Relaxed structures from a DFT study of the aqueous equilibrium [Cu(H2O)4]⁺ + CH3O3S⁻ ⇌ [Cu(CH3O3S)(H2O)3] + H2O; ligand, in any protonation state: methanesulfonate

They can include metastable forms and fragments. Learned potentials proposed many of the starting structures.

A dissolved species (1 C, 1 Cu, 9 H, 6 O and 1 S atoms, singlet), relaxed in B3LYP-D4 in a continuum of water:
18
pbc="F F F"
Cu 0.608 -1.578 -0.603
O 0.371 0.208 0.909
S -0.676 1.168 0.505
C -0.815 2.362 1.805
O -0.302 1.899 -0.717
O -1.992 0.513 0.38
H 0.156 2.863 1.918
H -1.089 1.836 2.729
H -1.593 3.085 1.527
O -1.409 -1.951 -0.674
O 0.982 -0.067 -2.239
O 2.476 -2.358 -0.356
H -1.816 -1.148 -0.268
H 0.495 -0.277 -3.05
H 3.169 -1.68 -0.296
H -1.699 -2.7 -0.132
H 0.54 0.731 -1.873
H 2.593 -2.909 0.434

A dissolved species (1 C, 1 Cu, 7 H, 5 O and 1 S atoms, singlet), relaxed in B3LYP-D4 in a continuum of water:
15
pbc="F F F"
Cu 0.812 1.386 -0.762
O 0.512 -0.81 -0.459
S -0.043 -1.414 0.774
C -1.806 -1.38 0.586
O 0.357 -2.808 0.941
O 0.268 -0.586 1.96
H -2.259 -1.811 1.489
H -2.12 -0.336 0.458
H -2.07 -1.973 -0.3
O 0.981 1.457 -2.723
O 0.615 1.929 1.126
H 1.373 0.663 -3.125
H 1.374 2.402 1.504
H 0.532 1.073 1.625
H 1.474 2.208 -3.093

A dissolved species (1 C, 1 Cu, 5 H, 4 O and 1 S atoms, singlet), relaxed in B3LYP-D4 in a continuum of water:
12
pbc="F F F"
Cu -0.549 -0.269 -1.582
O 1.005 -0.127 -0.533
S 1.181 0.733 0.697
C 0.594 -0.261 2.041
O 0.348 1.929 0.63
O 2.6 0.981 0.91
H 0.723 0.316 2.967
H 1.187 -1.184 2.074
H -0.467 -0.486 1.871
O -2.126 -0.418 -2.663
H -2.377 -1.32 -2.928
H -2.119 0.106 -3.483

A dissolved species (1 C, 1 Cu, 7 H, 5 O and 1 S atoms, singlet), relaxed in B3LYP-D4 in a continuum of water:
15
pbc="F F F"
Cu 0.023 0.496 -1.488
O -0.29 -1.255 -0.677
S 0.1 -1.707 0.697
C -1.121 -1.03 1.786
O 0.035 -3.158 0.795
O 1.396 -1.141 1.097
H -2.105 -1.413 1.485
H -0.879 -1.346 2.809
H -1.09 0.065 1.704
O -0.222 1.951 -2.808
O 1.805 1.201 -0.297
H 1.609 1.994 0.226
H -1.113 2.048 -3.183
H 0.029 2.836 -2.495
H 1.822 0.46 0.349

A dissolved species with 12 outer waters (1 C, 1 Cu, 31 H, 17 O and 1 S atoms, singlet), relaxed in B3LYP-D4 in a continuum of water:
51
pbc="F F F"
Cu 0.673 1.4 0.056
O 0.342 -0.473 0.584
S 0.136 -1.036 1.958
C -1.544 -0.681 2.374
O 0.287 -2.492 1.925
O 0.994 -0.379 2.942
H -2.192 -1.145 1.62
H -1.744 -1.1 3.369
H -1.672 0.409 2.379
O 0.669 2.92 -1.178
O 1.398 2.221 2.011
H 0.718 2.877 2.322
H 0.472 2.676 -2.129
H 1.53 3.43 -1.17
H 1.324 1.433 2.586
O -1.087 -1.51 -1.589
H -0.624 -1.116 -0.82
H -0.414 -2.118 -1.991
O -0.396 -6.185 0.231
H -0.177 -6.881 0.869
H -1.004 -5.569 0.717
O 3.825 3.237 1.326
H 4.114 3.88 1.99
H 2.97 2.874 1.667
O -1.899 -4.287 1.486
H -2.396 -3.829 0.765
H -1.174 -3.669 1.703
O 2.981 4.229 -1.06
H 3.341 3.947 -0.178
H 2.851 5.187 -0.989
O -1.954 0.472 -3.235
H -1.636 -0.273 -2.661
H -2.314 0.048 -4.028
O 0.047 2.235 -3.663
H 0.775 1.771 -4.103
H -0.672 1.556 -3.561
O -0.511 4.013 2.631
H -0.796 4.274 1.718
H -0.171 4.826 3.035
O -1.242 4.512 0.043
H -0.572 3.992 -0.461
H -1.126 5.428 -0.25
O 1.487 -4.174 -0.068
H 0.892 -4.954 0.035
H 1.151 -3.533 0.59
O 0.797 -3.231 -2.52
H 1.563 -2.779 -2.905
H 1.111 -3.575 -1.642
O -3.18 -2.924 -0.539
H -3.514 -3.51 -1.235
H -2.435 -2.424 -0.96

A dissolved species with 12 outer waters (1 C, 1 Cu, 33 H, 18 O and 1 S atoms, singlet), relaxed in B3LYP-D4 in a continuum of water:
54
pbc="F F F"
Cu -0.066 0.338 -0.323
O -0.749 2.144 0.444
S -1.937 2.799 -0.172
C -2.239 4.242 0.8
O -1.666 3.217 -1.548
O -3.13 1.94 -0.068
H -1.352 4.886 0.745
H -2.428 3.927 1.834
H -3.117 4.754 0.384
O -2.105 -0.695 -0.378
O -0.06 1.053 -2.508
O 1.295 -1.149 -0.207
H -2.684 0.077 -0.222
H -0.618 0.329 -2.885
H 2.211 -0.768 -0.194
H -2.149 -1.245 0.443
H -0.627 1.847 -2.452
H 1.171 -1.682 0.62
O 5.157 -1.853 -1.893
H 4.716 -1.2 -1.301
H 5.11 -2.696 -1.416
O -2.516 -0.051 3.63
H -3.254 0.439 3.196
H -1.727 0.536 3.514
O 2.696 1.008 -2.872
H 2.85 0.146 -3.33
H 1.718 1.067 -2.778
O -1.497 -1.226 -3.062
H -0.692 -1.784 -2.961
H -1.849 -1.161 -2.148
O -0.339 1.567 3.184
H -0.486 1.813 2.249
H 0.458 0.985 3.168
O 0.916 -2.531 -2.545
H 1.067 -2.11 -1.663
H 0.903 -3.486 -2.379
O 1.846 -0.135 3.157
H 1.468 -0.981 2.823
H 2.468 0.144 2.467
O -1.987 -2.07 1.981
H -2.22 -1.351 2.641
H -2.583 -2.811 2.167
O -4.497 1.365 2.297
H -5.254 0.816 2.041
H -4.045 1.579 1.451
O 3.669 0.056 -0.556
H 3.339 0.539 -1.366
H 4.004 0.733 0.051
O 0.691 -2.408 2.086
H 0.953 -3.312 2.312
H -0.302 -2.384 2.099
O 3.179 -1.546 -3.865
H 3.905 -1.743 -3.23
H 2.385 -1.964 -3.461
